Relaxed structures from a DFT study of CoCp(CO)2 adsorbed on hydroxylated α-Al2O3(0001), with 15.3 bridging OH per nm²

They can include metastable forms and reference structures, such as a clean host or a free molecule. Learned potentials proposed many of the starting structures, and made any amorphous part.

A slab (Al49C7CoH26O86), relaxed in r2SCAN+rVV10 with the first 35 atoms held:
169
Lattice="12.5758 0 0 -6.2879 10.891 0 0 0 28" pbc="T T F"
Al 0.001 0 5
Al 8.085 1.556 5
Al 3.594 3.112 5
Al -0.897 4.668 5
Al 7.187 6.224 5
Al 2.696 7.78 5
Al -1.796 9.335 5
O 11.002 0.59 5.137
O 1.299 1.069 5.137
O 3.871 1.453 5.137
O 6.511 2.146 5.137
O 9.383 2.625 5.137
O -0.621 3.009 5.137
O 2.019 3.702 5.137
O 4.892 4.181 5.137
O 7.464 4.565 5.137
O -2.472 5.258 5.137
O 0.401 5.737 5.137
O 2.972 6.121 5.137
O 5.612 6.814 5.137
O -4.091 7.293 5.137
O -1.519 7.677 5.137
O 1.121 8.369 5.137
O 3.994 8.848 5.137
O 6.565 9.233 5.137
O -3.37 9.925 5.137
O -0.498 10.404 5.137
O 2.074 10.789 5.137
Al 5.391 1.038 6.002
Al 0.899 2.594 6.002
Al 8.984 4.149 6.002
Al 4.492 5.705 6.002
Al 0.001 7.261 6.002
Al -4.49 8.817 6.002
Al 3.594 10.373 6.002
Al 2.696 0.52 6.28
Al 10.78 2.075 6.28
Al 6.289 3.631 6.282
Al 1.797 5.187 6.281
Al -2.694 6.742 6.281
Al 5.39 8.298 6.281
Al 0.899 9.854 6.281
O 4.274 0.065 7.282
O 6.788 0.559 7.278
O 9.597 0.933 7.278
O -0.216 1.622 7.277
O 2.298 2.115 7.276
O 5.106 2.489 7.28
O 7.868 3.177 7.282
O 10.381 3.671 7.278
O 0.615 4.045 7.279
O 3.378 4.734 7.28
O 5.891 5.228 7.279
O 8.7 5.601 7.28
O -1.114 6.289 7.282
O 1.399 6.782 7.279
O 4.209 7.156 7.28
O 6.971 7.844 7.281
O -3.092 8.339 7.28
O -0.283 8.712 7.279
O 2.479 9.4 7.28
O 4.992 9.894 7.276
O -4.774 10.268 7.278
Al 0.001 0.001 8.144
Al 8.085 1.554 8.153
Al 3.594 3.111 8.151
Al -0.898 4.666 8.154
Al 7.188 6.222 8.152
Al 2.696 7.778 8.151
Al -1.794 9.334 8.151
Al 5.387 1.039 8.612
Al 0.896 2.597 8.61
Al 8.981 4.149 8.612
Al 4.49 5.706 8.613
Al -0.001 7.259 8.612
Al -4.493 8.819 8.61
Al 3.59 10.374 8.61
O 8.357 0.12 9.46
O 11.187 0.479 9.459
O 1.112 0.966 9.457
O 3.87 1.676 9.466
O 6.694 2.033 9.471
O 9.195 2.519 9.467
O -0.626 3.232 9.46
O 2.207 3.59 9.464
O 4.709 4.077 9.467
O 7.463 4.791 9.465
O -2.288 5.146 9.469
O 0.213 5.63 9.468
O 2.972 6.344 9.466
O 5.797 6.702 9.473
O 8.299 7.191 9.47
O -1.521 7.901 9.464
O 1.306 8.256 9.467
O 3.807 8.744 9.466
O 6.563 9.454 9.46
O -3.189 9.812 9.477
O -0.684 10.299 9.467
Al 2.691 0.52 10.391
Al 10.778 2.074 10.387
Al 6.292 3.63 10.387
Al 1.798 5.184 10.391
Al -2.691 6.741 10.384
Al 5.388 8.299 10.386
Al 0.903 9.852 10.385
Al 12.552 0.022 10.706
Al 8.065 1.575 10.728
Al 3.574 3.133 10.721
Al -0.917 4.685 10.73
Al 7.167 6.246 10.724
Al 2.673 7.796 10.723
Al -1.814 9.355 10.721
O 6.942 0.441 11.614
H 4.831 0.607 11.642
O 9.61 1.096 11.553
O -0.422 1.544 11.619
O 2.445 2.003 11.603
H 0.329 2.162 11.628
O 5.114 2.657 11.572
O 7.663 3.099 11.629
O -2.05 3.557 11.606
H 8.424 3.704 11.649
O 0.627 4.206 11.554
O 3.171 4.652 11.629
O 6.046 5.114 11.618
O 8.709 5.772 11.568
O -1.32 6.211 11.628
O 1.544 6.667 11.605
H -0.558 6.814 11.648
O 4.216 7.326 11.572
O 6.773 7.775 11.633
O -2.933 8.226 11.626
H 7.522 8.396 11.616
O -0.273 8.878 11.566
O 2.274 9.319 11.628
O 5.141 9.782 11.604
H 3.028 9.933 11.645
O -4.778 10.451 11.571
O -2.209 10.881 11.63
H 3.921 5.271 11.657
H 7.345 0.154 12.438
H 2.812 1.72 12.444
H -1.69 3.268 12.448
H 6.458 4.815 12.432
H 1.906 6.374 12.444
H -2.505 7.906 12.425
H 5.545 9.512 12.432
H 9.817 1.231 12.478
H 5.273 2.934 12.474
H 0.835 4.335 12.479
H 8.889 6.016 12.475
H 4.363 7.61 12.474
H -0.089 9.123 12.472
H -4.731 10.789 12.472
H -2.932 10.23 13.624
H 7.559 8.554 13.861
O 10.784 0.436 14.432
O 1.247 3.082 14.455
C -3.534 10.077 14.513
C 11.915 0.352 14.631
C -4.63 9.201 14.637
C 1.176 1.949 14.653
Co 1.017 0.275 14.982
C -3.408 10.783 15.76
H 3.612 0.656 15.972
C -5.172 9.354 15.965
H 6.544 8.829 16.352
C -4.392 10.303 16.67
H -4.542 10.632 17.685

A slab (Al49C7CoH26O86), relaxed in r2SCAN+rVV10 with the first 35 atoms held:
169
Lattice="12.5758 0 0 -6.2879 10.891 0 0 0 28" pbc="T T F"
Al 0.001 0 5
Al 8.085 1.556 5
Al 3.594 3.112 5
Al -0.897 4.668 5
Al 7.187 6.224 5
Al 2.696 7.78 5
Al -1.796 9.335 5
O 11.002 0.59 5.137
O 1.299 1.069 5.137
O 3.871 1.453 5.137
O 6.511 2.146 5.137
O 9.383 2.625 5.137
O -0.621 3.009 5.137
O 2.019 3.702 5.137
O 4.892 4.181 5.137
O 7.464 4.565 5.137
O -2.472 5.258 5.137
O 0.401 5.737 5.137
O 2.972 6.121 5.137
O 5.612 6.814 5.137
O -4.091 7.293 5.137
O -1.519 7.677 5.137
O 1.121 8.369 5.137
O 3.994 8.848 5.137
O 6.565 9.233 5.137
O -3.37 9.925 5.137
O -0.498 10.404 5.137
O 2.074 10.789 5.137
Al 5.391 1.038 6.002
Al 0.899 2.594 6.002
Al 8.984 4.149 6.002
Al 4.492 5.705 6.002
Al 0.001 7.261 6.002
Al -4.49 8.817 6.002
Al 3.594 10.373 6.002
Al 2.696 0.519 6.28
Al 10.78 2.075 6.281
Al 6.289 3.631 6.281
Al 1.797 5.187 6.282
Al -2.694 6.742 6.281
Al 5.391 8.298 6.281
Al 0.899 9.854 6.28
O 4.277 0.066 7.279
O 6.79 0.559 7.278
O 9.598 0.933 7.28
O -0.217 1.621 7.282
O 2.297 2.115 7.279
O 5.106 2.489 7.279
O 7.869 3.177 7.281
O 10.382 3.67 7.279
O 0.614 4.045 7.28
O 3.376 4.733 7.281
O 5.89 5.226 7.277
O 8.7 5.599 7.279
O -1.114 6.289 7.281
O 1.399 6.783 7.279
O 4.207 7.156 7.278
O 6.971 7.845 7.279
O -3.092 8.338 7.277
O -0.283 8.712 7.279
O 2.478 9.402 7.281
O 4.991 9.896 7.279
O -4.774 10.269 7.277
Al 8.086 1.556 8.149
Al -1.796 9.334 8.149
Al 3.595 3.111 8.152
Al -0.897 4.667 8.152
Al 7.187 6.222 8.15
Al 2.697 7.779 8.15
Al -6.285 10.889 8.151
Al 5.387 1.039 8.611
Al 0.896 2.594 8.612
Al 8.98 4.152 8.613
Al 4.49 5.705 8.612
Al -0.003 7.262 8.613
Al -4.492 8.816 8.611
Al 3.592 10.374 8.611
O 8.363 0.121 9.468
O 11.182 0.48 9.475
O 1.11 0.964 9.468
O 3.868 1.676 9.464
O 6.694 2.035 9.467
O 9.198 2.522 9.468
O -0.621 3.231 9.469
O 2.201 3.59 9.47
O 4.703 4.074 9.465
O 7.46 4.787 9.464
O -2.288 5.145 9.47
O 0.215 5.633 9.468
O 2.971 6.345 9.465
O 5.796 6.702 9.461
O 8.3 7.184 9.463
O -1.521 7.9 9.464
O 1.304 8.258 9.472
O 3.805 8.743 9.462
O 6.564 9.456 9.457
O -3.183 9.816 9.459
O -0.683 10.3 9.465
Al 2.697 0.517 10.384
Al 10.78 2.074 10.391
Al 6.286 3.63 10.393
Al 1.799 5.186 10.388
Al -2.694 6.741 10.394
Al 5.392 8.295 10.383
Al 0.896 9.854 10.386
Al 12.558 0.013 10.722
Al 8.059 1.58 10.716
Al 3.569 3.132 10.725
Al -0.918 4.691 10.723
Al 7.165 6.24 10.719
Al 2.676 7.799 10.721
Al -1.819 9.354 10.718
O 6.934 0.446 11.607
O 9.594 1.113 11.592
O -0.418 1.535 11.64
O 2.443 1.997 11.609
O 5.109 2.655 11.571
O 7.657 3.096 11.629
O -2.038 3.554 11.617
O 0.622 4.215 11.574
O 3.171 4.655 11.629
O 6.025 5.117 11.591
O 8.704 5.762 11.569
O -1.324 6.208 11.631
O 1.557 6.669 11.62
O 4.215 7.331 11.573
O 6.767 7.761 11.619
O -2.956 8.228 11.589
H 7.519 8.377 11.635
O -0.277 8.88 11.571
O 2.283 9.331 11.627
O 5.142 9.774 11.592
H 3.036 9.948 11.599
O -4.762 10.429 11.554
O -2.22 10.874 11.627
H 4.82 0.6 11.651
H 0.341 2.144 11.655
H 8.396 3.727 11.655
H 3.928 5.265 11.653
H -0.58 6.832 11.663
H 7.327 0.172 12.439
H 2.834 1.705 12.435
H -1.625 3.279 12.439
H 1.98 6.37 12.429
H 5.489 9.485 12.445
H 9.684 1.478 12.473
H 5.279 2.912 12.477
H 0.785 4.497 12.473
H 6.339 4.886 12.468
H 8.873 6.011 12.477
H 4.393 7.617 12.47
H -2.646 7.997 12.466
H -0.135 9.154 12.476
H -4.553 10.605 12.47
H 11.512 0.58 13.66
H 3.18 9.722 13.742
O -4.157 8.91 14.423
C 11.183 0.016 14.525
O 5.387 6.18 14.616
C 3.828 9.989 14.566
C 7.291 8.953 14.653
C 5.466 7.318 14.775
Co 5.62 9.008 15.027
C 11.809 0.014 15.823
C 3.797 9.418 15.888
H 0.098 0.599 16.098
H 3.105 8.66 16.223
C 4.817 10.015 16.675
H 5.041 9.801 17.707

A slab (Al49C7CoH26O86), relaxed in r2SCAN+rVV10 with the first 35 atoms held:
169
Lattice="12.5758 0 0 -6.2879 10.891 0 0 0 28" pbc="T T F"
Al 0.001 0 5
Al 8.085 1.556 5
Al 3.594 3.112 5
Al -0.897 4.668 5
Al 7.187 6.224 5
Al 2.696 7.78 5
Al -1.796 9.335 5
O 11.002 0.59 5.137
O 1.299 1.069 5.137
O 3.871 1.453 5.137
O 6.511 2.146 5.137
O 9.383 2.625 5.137
O -0.621 3.009 5.137
O 2.019 3.702 5.137
O 4.892 4.181 5.137
O 7.464 4.565 5.137
O -2.472 5.258 5.137
O 0.401 5.737 5.137
O 2.972 6.121 5.137
O 5.612 6.814 5.137
O -4.091 7.293 5.137
O -1.519 7.677 5.137
O 1.121 8.369 5.137
O 3.994 8.848 5.137
O 6.565 9.233 5.137
O -3.37 9.925 5.137
O -0.498 10.404 5.137
O 2.074 10.789 5.137
Al 5.391 1.038 6.002
Al 0.899 2.594 6.002
Al 8.984 4.149 6.002
Al 4.492 5.705 6.002
Al 0.001 7.261 6.002
Al -4.49 8.817 6.002
Al 3.594 10.373 6.002
Al 2.696 0.519 6.281
Al 10.78 2.075 6.281
Al 6.289 3.631 6.281
Al 1.797 5.187 6.282
Al -2.694 6.742 6.281
Al 5.391 8.298 6.281
Al 0.899 9.854 6.28
O 4.277 0.066 7.279
O 6.79 0.559 7.278
O 9.598 0.933 7.28
O -0.217 1.621 7.282
O 2.297 2.115 7.279
O 5.106 2.489 7.279
O 7.869 3.177 7.281
O 10.382 3.67 7.279
O 0.614 4.045 7.28
O 3.376 4.733 7.281
O 5.89 5.226 7.277
O 8.7 5.599 7.279
O -1.114 6.289 7.281
O 1.399 6.783 7.279
O 4.207 7.156 7.278
O 6.971 7.845 7.279
O -3.092 8.338 7.277
O -0.283 8.712 7.279
O 2.478 9.402 7.281
O 4.991 9.896 7.279
O -4.774 10.269 7.277
Al 8.086 1.556 8.149
Al -1.796 9.334 8.149
Al 3.595 3.111 8.152
Al -0.897 4.667 8.152
Al 7.187 6.222 8.15
Al 2.697 7.779 8.15
Al -6.285 10.889 8.151
Al 5.387 1.039 8.611
Al 0.896 2.594 8.613
Al 8.98 4.152 8.613
Al 4.489 5.705 8.612
Al -0.003 7.262 8.613
Al -4.492 8.816 8.611
Al 3.592 10.374 8.61
O 8.363 0.121 9.468
O 11.182 0.48 9.476
O 1.11 0.964 9.468
O 3.868 1.676 9.464
O 6.694 2.035 9.467
O 9.198 2.522 9.468
O -0.621 3.231 9.469
O 2.201 3.59 9.47
O 4.703 4.074 9.465
O 7.46 4.787 9.464
O -2.288 5.145 9.47
O 0.215 5.633 9.468
O 2.971 6.345 9.465
O 5.796 6.702 9.461
O 8.3 7.184 9.463
O -1.521 7.9 9.465
O 1.304 8.258 9.472
O 3.805 8.743 9.462
O 6.563 9.456 9.456
O -3.183 9.816 9.459
O -0.683 10.3 9.465
Al 2.697 0.517 10.384
Al 10.78 2.074 10.391
Al 6.286 3.63 10.393
Al 1.799 5.186 10.388
Al -2.694 6.741 10.394
Al 5.392 8.295 10.383
Al 0.896 9.854 10.386
Al 12.558 0.013 10.722
Al 8.059 1.579 10.716
Al 3.569 3.132 10.725
Al -0.918 4.691 10.723
Al 7.165 6.24 10.719
Al 2.676 7.799 10.721
Al -1.819 9.354 10.718
O 6.934 0.446 11.607
O 9.594 1.112 11.592
O -0.419 1.535 11.641
O 2.443 1.997 11.608
O 5.109 2.655 11.571
O 7.657 3.096 11.629
O -2.038 3.554 11.617
O 0.621 4.215 11.574
O 3.171 4.655 11.629
O 6.025 5.116 11.591
O 8.704 5.762 11.569
O -1.325 6.208 11.631
O 1.557 6.67 11.62
O 4.215 7.331 11.573
O 6.767 7.761 11.619
O -2.956 8.228 11.589
H 7.52 8.377 11.634
O -0.277 8.88 11.571
O 2.283 9.331 11.626
O 5.142 9.773 11.592
H 3.036 9.948 11.598
O -4.762 10.429 11.554
O -2.22 10.874 11.627
H 4.819 0.6 11.651
H 0.341 2.144 11.656
H 8.396 3.727 11.655
H 3.928 5.265 11.653
H -0.58 6.832 11.663
H 7.327 0.172 12.438
H 2.833 1.705 12.435
H -1.624 3.278 12.439
H 1.98 6.37 12.429
H 5.489 9.484 12.445
H 9.684 1.478 12.473
H 5.279 2.912 12.477
H 0.785 4.498 12.473
H 6.338 4.886 12.468
H 8.873 6.011 12.477
H 4.393 7.618 12.47
H -2.646 7.996 12.466
H -0.136 9.155 12.476
H -4.551 10.602 12.47
H 11.504 0.572 13.667
H 3.174 9.711 13.737
O -4.166 8.909 14.419
C 11.174 0.005 14.529
O 5.388 6.168 14.616
C 3.819 9.976 14.564
C 7.282 8.947 14.651
C 5.462 7.306 14.774
Co 5.611 8.996 15.027
C 11.795 -0.001 15.83
C 3.785 9.4 15.883
H 0.082 0.584 16.109
H 3.093 8.641 16.213
C 4.802 9.996 16.676
H 5.023 9.778 17.708

A slab (Al49C7CoH26O86), relaxed in r2SCAN+rVV10 with the first 35 atoms held:
169
Lattice="12.5758 0 0 -6.2879 10.891 0 0 0 28" pbc="T T F"
Al 0.001 0 5
Al 8.085 1.556 5
Al 3.594 3.112 5
Al -0.897 4.668 5
Al 7.187 6.224 5
Al 2.696 7.78 5
Al -1.796 9.335 5
O 11.002 0.59 5.137
O 1.299 1.069 5.137
O 3.871 1.453 5.137
O 6.511 2.146 5.137
O 9.383 2.625 5.137
O -0.621 3.009 5.137
O 2.019 3.702 5.137
O 4.892 4.181 5.137
O 7.464 4.565 5.137
O -2.472 5.258 5.137
O 0.401 5.737 5.137
O 2.972 6.121 5.137
O 5.612 6.814 5.137
O -4.091 7.293 5.137
O -1.519 7.677 5.137
O 1.121 8.369 5.137
O 3.994 8.848 5.137
O 6.565 9.233 5.137
O -3.37 9.925 5.137
O -0.498 10.404 5.137
O 2.074 10.789 5.137
Al 5.391 1.038 6.002
Al 0.899 2.594 6.002
Al 8.984 4.149 6.002
Al 4.492 5.705 6.002
Al 0.001 7.261 6.002
Al -4.49 8.817 6.002
Al 3.594 10.373 6.002
Al 2.696 0.519 6.281
Al 10.78 2.075 6.281
Al 6.289 3.631 6.281
Al 1.797 5.187 6.281
Al -2.694 6.742 6.28
Al 5.39 8.299 6.282
Al 0.899 9.854 6.281
O 4.275 0.065 7.281
O 6.789 0.559 7.278
O 9.598 0.932 7.279
O -0.216 1.621 7.281
O 2.297 2.116 7.279
O 5.106 2.489 7.278
O 7.868 3.177 7.28
O 10.382 3.67 7.277
O 0.615 4.044 7.279
O 3.376 4.733 7.283
O 5.89 5.227 7.279
O 8.698 5.601 7.278
O -1.114 6.289 7.277
O 1.4 6.782 7.277
O 4.208 7.156 7.28
O 6.969 7.845 7.282
O -3.094 8.338 7.278
O -0.283 8.712 7.278
O 2.48 9.401 7.28
O 4.993 9.894 7.279
O -4.775 10.269 7.28
Al -0.898 4.668 8.148
Al 8.086 1.554 8.152
Al 3.595 3.11 8.15
Al 7.188 6.221 8.153
Al 2.695 7.779 8.151
Al -1.795 9.333 8.151
Al -6.287 10.889 8.152
Al 5.389 1.036 8.61
Al 0.894 2.596 8.612
Al 8.98 4.149 8.611
Al 4.488 5.707 8.612
Al -0.002 7.262 8.611
Al -4.494 8.816 8.611
Al 3.59 10.374 8.613
O 8.359 0.119 9.465
O 11.187 0.478 9.471
O 1.113 0.968 9.469
O 3.869 1.677 9.463
O 6.694 2.033 9.467
O 9.195 2.517 9.464
O -0.624 3.231 9.464
O 2.198 3.585 9.479
O 4.706 4.075 9.464
O 7.461 4.789 9.463
O -2.288 5.148 9.459
O 0.213 5.63 9.46
O 2.971 6.344 9.468
O 5.793 6.701 9.474
O 8.296 7.187 9.467
O -1.524 7.898 9.459
O 1.308 8.258 9.462
O 3.81 8.745 9.469
O 6.565 9.458 9.465
O -3.188 9.812 9.468
O -0.686 10.297 9.464
Al 2.697 0.517 10.376
Al 10.777 2.073 10.392
Al 6.293 3.629 10.384
Al 1.793 5.185 10.393
Al -2.694 6.74 10.385
Al 5.393 8.299 10.387
Al 0.897 9.85 10.389
Al 12.556 0.026 10.724
Al 8.061 1.572 10.724
Al 3.576 3.132 10.72
Al -0.922 4.685 10.713
Al 7.165 6.244 10.727
Al 2.673 7.799 10.721
Al -1.818 9.351 10.724
O 6.929 0.444 11.604
H 4.846 0.581 11.637
O 9.602 1.095 11.569
O -0.427 1.544 11.634
O 2.479 1.993 11.646
O 5.118 2.658 11.567
O 7.664 3.097 11.626
O 10.512 3.56 11.584
H 8.423 3.706 11.639
O 0.612 4.222 11.585
O 3.179 4.66 11.616
O 6.044 5.109 11.617
H 3.929 5.279 11.622
O 8.709 5.766 11.563
O -1.32 6.208 11.624
O 1.533 6.673 11.591
H -0.566 6.824 11.628
O 4.211 7.329 11.584
O 6.766 7.767 11.63
O -2.945 8.222 11.608
H 7.524 8.376 11.65
O -0.275 8.877 11.553
O 2.271 9.318 11.63
O 5.15 9.779 11.619
O -4.765 10.443 11.57
O -2.213 10.879 11.624
H 0.309 2.177 11.669
H 3.017 9.941 11.654
H 7.288 0.153 12.446
H 2.977 1.62 12.38
H 6.456 4.813 12.432
H -2.561 7.94 12.442
H 5.574 9.489 12.43
H 9.773 1.347 12.476
H 5.292 2.915 12.472
H -1.749 3.329 12.46
H 0.7 4.568 12.479
H 8.901 5.973 12.477
H 1.834 6.402 12.463
H 4.355 7.666 12.468
H -0.086 9.034 12.477
H -4.605 10.726 12.47
H 2.167 3.346 13.57
H 3.464 5.624 14.006
C 2.182 3.891 14.503
O -1.901 4.585 14.529
O 0.212 8.135 14.48
C -0.813 4.916 14.709
C 2.857 5.105 14.732
C 0.468 7.031 14.684
Co 0.805 5.384 15.024
C 1.47 3.57 15.707
H 0.83 2.711 15.843
C 2.578 5.527 16.082
H 2.94 6.435 16.541
C 1.75 4.56 16.696
H 1.367 4.587 17.703
